Relaxed point defects in V3N2 (R-3c)

Each is one defect in a periodic cell, named by the atoms that it adds and removes. Nearby atoms may have rearranged, and its site needn't be the most stable one. Unless it was free, the lattice is the bulk crystal's, which may come from another functional.

One interstitial H atom (HN24V36), relaxed in r2SCAN with the lattice free:
61
Lattice="-7.2837 -4.2051 -0.0026 -14.5689 -16.8179 -0.0064 -9.7091 -5.6055 9.5301" pbc="T T T"
N -14.555 -14.023 0.109
N -12.126 -9.819 0.104
N -2.415 -1.409 0.07
V -20.978 -19.628 1.18
V -18.62 -18.273 1.178
V -16.206 -16.787 1.178
V -16.201 -14.069 1.182
V -13.773 -12.575 1.183
V -11.268 -11.217 1.176
V -11.347 -8.373 1.177
V -8.841 -7.008 1.181
V -6.487 -5.659 1.179
N -12.128 -12.621 2.253
N -9.701 -8.419 2.254
N -7.27 -4.214 2.255
H -9.699 -5.614 2.374
N -16.982 -15.422 2.49
N -14.555 -11.22 2.49
N -4.844 -2.809 2.495
V -20.196 -18.182 3.565
V -17.841 -16.833 3.563
V -15.336 -15.468 3.567
V -15.415 -12.624 3.568
V -12.91 -11.266 3.561
V -10.482 -9.772 3.562
V -10.477 -7.054 3.565
V -8.063 -5.568 3.566
V -5.705 -4.213 3.563
N -14.556 -14.021 4.64
N -12.128 -9.818 4.634
N -9.699 -5.614 4.68
N -19.408 -16.825 4.87
N -16.981 -12.621 4.871
N -7.272 -4.214 4.875
V -25.835 -22.427 5.949
V -21.059 -19.585 5.942
V -21.052 -16.868 5.946
V -18.628 -15.377 5.945
V -16.123 -14.021 5.948
V -13.693 -9.817 5.946
V -11.342 -8.465 5.945
V -23.482 -21.073 5.954
V -16.198 -11.179 5.956
N -16.984 -15.423 7.024
N -14.552 -11.22 7.023
N -12.127 -7.018 7.014
N -19.408 -14.024 7.249
N -21.84 -18.226 7.25
N -9.696 -5.61 7.266
V -25.05 -20.981 8.329
V -22.699 -19.629 8.327
V -20.194 -18.268 8.317
V -20.269 -15.426 8.326
V -17.764 -14.07 8.329
V -15.34 -12.578 8.328
V -15.333 -9.861 8.332
V -12.91 -8.373 8.32
V -10.557 -7.02 8.324
N -19.411 -16.826 9.403
N -16.984 -12.622 9.404
N -14.551 -8.414 9.406
